Relaxed surfaces of VAlOs2 (Fm-3m)

Miller indices refer to the conventional cell with roughly a = 6.0 Å. A slab's termination, or an adsorbate's site, needn't be the most stable one. Unless it was free, the lattice is the bulk crystal's, which may come from another functional.

A (110) slab (7 Al, 14 Os and 7 V atoms), relaxed in r2SCAN:
28
Lattice="4.2402 0 0 0 5.9965 0 0 0 27.2806" pbc="T T F"
Al 0 2.998 7.08
V 0 0 7.372
Os 2.12 1.539 7.371
Os 2.12 4.458 7.371
V 2.12 2.998 9.337
Al 2.12 0 9.41
Os 0 1.503 9.399
Os 0 4.494 9.399
V 0 0 11.508
Os 2.12 1.498 11.529
Al 0 2.998 11.531
Os 2.12 4.498 11.529
Al 2.12 0 13.64
Os 0 1.498 13.64
V 2.12 2.998 13.64
Os 0 4.498 13.64
V 0 0 15.773
Os 2.12 1.498 15.752
Al 0 2.998 15.75
Os 2.12 4.498 15.752
Al 2.12 0 17.87
Os 0 1.503 17.882
V 2.12 2.998 17.943
Os 0 4.494 17.882
V 0 0 19.908
Os 2.12 1.539 19.91
Os 2.12 4.458 19.91
Al 0 2.998 20.2

A (331) slab (16 Al, 32 Os and 16 V atoms), relaxed in r2SCAN:
64
Lattice="4.2402 0 0 0 18.4826 0 0 0 25.5656" pbc="T T F"
Al 0 2.842 7.359
Os 2.12 1.423 7.774
Os 0 10.519 7.777
V 0 18.429 8.127
V 2.12 9.206 8.167
Al 0 15.487 8.444
Os 2.12 16.951 8.424
Al 2.12 6.226 8.47
Os 0 7.706 8.452
Os 0 4.877 9.011
Os 2.12 14.125 9.039
V 2.12 3.44 9.182
V 0 12.689 9.332
Os 2.12 11.206 9.623
Os 0 1.913 9.751
Al 2.12 0.471 10.069
Al 0 9.724 10.086
Os 2.12 8.25 10.407
Os 0 17.475 10.391
V 0 6.779 10.704
V 2.12 16.012 10.66
Os 2.12 5.382 11.066
Os 0 14.59 11.072
Al 0 3.899 11.405
Al 2.12 13.134 11.401
Os 2.12 2.447 11.726
Os 0 11.685 11.73
V 0 0.98 12.126
V 2.12 10.215 12.072
Os 0 8.765 12.448
Os 2.12 17.989 12.439
Al 2.12 7.293 12.795
Al 0 16.54 12.77
Os 0 5.844 13.126
Os 2.12 15.068 13.118
V 2.12 4.37 13.439
V 0 13.618 13.494
Os 0 2.903 13.839
Os 2.12 12.148 13.836
Al 2.12 1.451 14.161
Al 0 10.699 14.165
Os 2.12 9.243 14.494
Os 0 18.451 14.5
V 0 7.821 14.906
V 2.12 17.054 14.861
Os 2.12 6.358 15.175
Os 0 15.582 15.159
Al 0 4.879 15.497
Al 2.12 14.109 15.48
Os 2.12 3.438 15.814
Os 0 12.626 15.943
V 2.12 11.144 16.234
V 0 1.911 16.384
Os 0 9.707 16.526
Os 2.12 0.473 16.555
Os 0 6.882 17.142
Al 2.12 8.346 17.122
Os 2.12 16.127 17.114
Al 0 17.607 17.096
V 2.12 5.404 17.438
V 0 14.627 17.398
Os 0 3.927 17.792
Os 2.12 13.314 17.788
Al 2.12 2.508 18.206

A (111) slab (10 Al, 20 Os and 10 V atoms), relaxed in r2SCAN with the first 22 atoms held:
40
Lattice="4.2402 0 0 0 7.3442 0 0 0 31.8705" pbc="T T F"
V 0 2.448 11.608
V 2.12 6.12 11.608
Os 2.12 1.224 12.473
Os 0 4.896 12.473
Al 0 0 13.339
Al 2.12 3.672 13.339
Os 0 2.448 14.204
Os 2.12 6.12 14.204
V 2.12 1.224 15.07
V 0 4.896 15.07
Os 0 0 15.935
Os 2.12 3.672 15.935
Al 0 2.448 16.801
Al 2.12 6.12 16.801
Os 2.12 1.224 17.666
Os 0 4.896 17.666
V 0 0 18.532
V 2.12 3.672 18.532
Os 0 2.448 19.397
Os 2.12 6.12 19.397
Al 2.12 1.224 20.263
Al 0 4.896 20.263
Os 0 4.662 7.503
V 0 0.07 8.307
V 2.12 3.764 8.306
Os 2.12 6.157 8.95
Os 0 2.461 8.991
Al 2.12 1.258 9.684
Al 0 4.91 9.929
Os 0 0.011 10.709
Os 2.12 3.661 10.774
Os 2.12 3.677 21.088
Os 0 7.342 21.083
V 0 2.41 21.961
V 2.12 6.169 22.121
Os 0 4.901 22.809
Os 2.12 1.254 22.883
Al 0 7.252 23.706
Al 2.12 3.869 23.792
Os 0 2.437 24.216

A (311) slab (14 Al, 28 Os and 14 V atoms), relaxed in r2SCAN with the first 22 atoms held:
56
Lattice="7.3442 0 0 2.4481 8.1193 0 0 0 27.2162" pbc="T T F"
V 0 0 11.348
V 1.224 4.06 11.348
Os 4.896 0.738 11.8
Os 6.12 4.798 11.8
Al 2.448 1.476 12.252
Al 3.672 5.536 12.252
Os 7.344 2.214 12.704
Os 8.568 6.274 12.704
V 4.896 2.952 13.156
V 6.12 7.012 13.156
Os 2.448 3.691 13.608
Os 3.672 7.75 13.608
Al 6.12 0.369 14.06
Al 7.344 4.429 14.06
Os 3.672 1.107 14.512
Os 4.896 5.167 14.512
V 1.224 1.845 14.964
V 2.448 5.905 14.964
Os 6.12 2.583 15.416
Os 7.344 6.643 15.416
Al 3.672 3.322 15.868
Al 4.896 7.381 15.868
Os 4.058 5.403 7.549
V 7.2 2.244 7.903
V 8.7 6.243 7.902
Os 4.961 3.06 8.276
Os 6.128 6.888 8.272
Al 2.435 3.59 8.492
Al 3.72 7.826 8.492
Os 6.132 0.349 8.998
Os 7.4 4.438 9.026
V 3.656 1.102 9.37
V 4.926 5.181 9.653
Os 1.213 1.843 9.955
Os 2.459 5.909 9.97
Al 6.103 2.572 10.478
Al 7.336 6.667 10.472
Os 3.628 3.309 10.912
Os 4.868 7.416 10.905
Os 1.256 4.096 16.304
Os 2.444 8.089 16.327
V 4.887 0.691 16.806
V 6.12 4.792 16.854
Os 2.42 1.483 17.207
Os 3.632 5.551 17.243
Al 7.299 2.258 17.529
Al 8.579 6.324 17.886
Os 4.803 2.927 18.197
Os 6.088 7.038 18.164
V 2.412 3.638 18.521
V 3.743 7.799 18.523
Os 5.965 0.691 18.942
Os 7.25 4.379 18.865
Al 4.896 5.183 19.396
Al 3.491 1.103 19.625
Os 1.028 1.785 19.619
